Relaxed structures from a DFT study of a vacancy of Mg next to interstitial H in MgO (Fm-3m)

They can include metastable forms, forms that only their symmetry keeps from distorting, and reference structures, such as a clean host or a free molecule. Many lattices were held, and may come from another functional. Learned potentials proposed many of the starting structures, and made any amorphous part.

A supercell with the defect (1 H, 79 Mg and 80 O atoms, charge +1, net moment 2 μB), relaxed in HSE06:
160
Lattice="4.2038 8.4076 -8.4076 8.4076 8.4076 4.2038 8.4076 -8.4076 4.2038" pbc="T T T"
Mg 4.2 6.303 -6.293
O 6.311 6.305 -6.312
Mg 6.288 8.408 -6.298
Mg 12.597 0 -4.193
O 8.404 2.073 -4.184
Mg 10.503 2.097 -4.188
O 12.6 2.099 -4.196
Mg 4.198 4.211 -4.203
O 6.313 4.197 -4.204
Mg 8.409 4.207 -4.2
O 10.506 4.202 -4.203
Mg 12.606 4.198 -4.2
O 4.218 6.295 -4.204
Mg 6.309 6.303 -4.206
O 8.416 6.313 -4.213
Mg 10.513 6.299 -4.203
O 6.319 8.408 -4.211
Mg 8.405 8.408 -4.198
O 10.535 8.408 -4.22
O 8.416 10.502 -4.213
Mg 10.514 10.516 -4.204
O 10.506 12.613 -4.203
Mg 12.607 12.617 -4.201
O 12.6 14.716 -4.196
Mg 12.621 8.407 -4.143
O 8.394 0.001 -2.096
O 12.621 0 -2.106
O 2.103 2.095 -2.095
Mg 4.206 2.109 -2.099
O 6.313 2.089 -2.091
Mg 8.409 2.143 -2.051
O 10.497 2.096 -2.093
Mg 12.607 2.105 -2.09
O 14.719 2.102 -2.108
O 4.205 4.199 -2.099
Mg 6.305 4.215 -2.105
O 8.408 4.221 -2.109
Mg 10.511 4.205 -2.092
O 12.611 4.209 -2.105
Mg 14.713 4.205 -2.101
O 6.312 6.309 -2.106
Mg 8.411 6.312 -2.107
O 10.517 6.312 -2.104
Mg 12.613 6.299 -2.096
O 14.714 6.312 -2.105
Mg 6.313 8.408 -2.104
O 8.417 8.408 -2.108
Mg 10.508 8.408 -2.096
O 12.619 8.408 -2.092
Mg 14.71 8.408 -2.118
Mg 8.411 10.503 -2.107
O 10.517 10.504 -2.104
Mg 12.614 10.516 -2.096
O 14.715 10.503 -2.105
Mg 10.511 12.611 -2.092
O 12.611 12.606 -2.105
Mg 14.713 12.61 -2.101
Mg 10.544 0 -2.035
Mg 16.822 8.407 -0.131
O 8.386 -2.182 0.005
Mg 6.339 -2.147 0.001
Mg 10.47 -2.051 0.003
O 2.07 0 0
Mg 4.068 -0.002 -0.002
O 6.296 0.002 -0.005
O 10.606 0 0.015
Mg 12.635 0 0.002
Mg 2.079 2.112 0.002
O 4.222 2.075 0.001
Mg 6.344 2.147 0.001
Mg 10.47 2.053 0.003
O 12.625 2.113 0
Mg 14.717 2.105 -0.003
O 8.389 2.191 0.004
Mg 4.203 4.212 -0.004
O 6.295 4.224 0.001
Mg 8.411 4.246 -0.001
O 10.511 4.213 0.002
Mg 12.606 4.197 0
O 14.72 4.21 0
Mg 16.817 4.201 0.003
Mg 6.303 6.314 -0.006
O 8.409 6.318 0.001
Mg 10.513 6.308 0.002
O 12.619 6.314 0.007
Mg 14.717 6.299 0.004
O 16.811 6.333 0.018
Mg 18.911 6.31 0.016
Mg 8.407 8.407 -0.003
O 10.515 8.408 0.006
Mg 12.606 8.408 -0.002
O 14.74 8.407 0.012
O 18.884 8.407 0.024
Mg 10.513 10.508 0.003
O 12.619 10.501 0.007
Mg 14.718 10.517 0.004
O 10.51 12.604 0.002
H 8.515 -0.014 1.046
O 8.399 -0.001 2.017
Mg 6.3 -4.22 2.105
O 8.404 -4.224 2.109
Mg 10.513 -4.208 2.094
Mg 8.406 -2.164 2.076
Mg 4.204 -2.111 2.1
O 6.314 -2.09 2.094
O 10.498 -2.096 2.098
Mg 12.617 -2.106 2.09
O 4.213 0 2.073
Mg 6.267 0 2.136
Mg 10.583 0.001 2.072
O 12.636 0 2.109
Mg 4.205 2.11 2.099
O 6.314 2.091 2.094
O 10.499 2.097 2.099
Mg 12.617 2.107 2.09
O 14.719 2.1 2.098
Mg 8.408 2.163 2.072
Mg 6.301 4.22 2.105
O 8.404 4.225 2.109
Mg 10.513 4.207 2.093
O 12.613 4.209 2.105
Mg 14.713 4.192 2.098
O 16.815 4.188 2.096
O 6.296 6.315 2.107
Mg 8.401 6.313 2.109
O 10.511 6.313 2.109
Mg 12.612 6.298 2.104
O 14.72 6.319 2.113
Mg 16.815 6.266 2.15
O 18.903 6.312 2.112
O 8.397 8.408 2.109
Mg 10.487 8.408 2.095
O 12.619 8.407 2.126
Mg 14.68 8.408 2.076
O 10.51 -4.206 4.201
O 8.407 -2.084 4.183
Mg 10.507 -2.102 4.19
O 12.605 -2.099 4.195
O 10.489 0 4.178
Mg 12.616 0 4.189
O 14.717 0 4.2
O 8.407 2.083 4.182
Mg 10.507 2.103 4.19
O 12.605 2.1 4.195
Mg 14.71 2.094 4.198
O 16.817 2.09 4.205
O 10.51 4.206 4.202
Mg 12.61 4.197 4.199
O 14.704 4.185 4.205
Mg 16.818 4.163 4.202
Mg 10.487 6.294 4.206
O 12.627 6.33 4.205
O 12.612 -4.201 6.305
Mg 12.609 -2.111 6.286
O 12.605 0 6.272
Mg 14.721 0 6.29
Mg 12.609 2.111 6.286
O 14.703 2.092 6.311
Mg 16.808 2.094 6.312
O 12.612 4.2 6.306
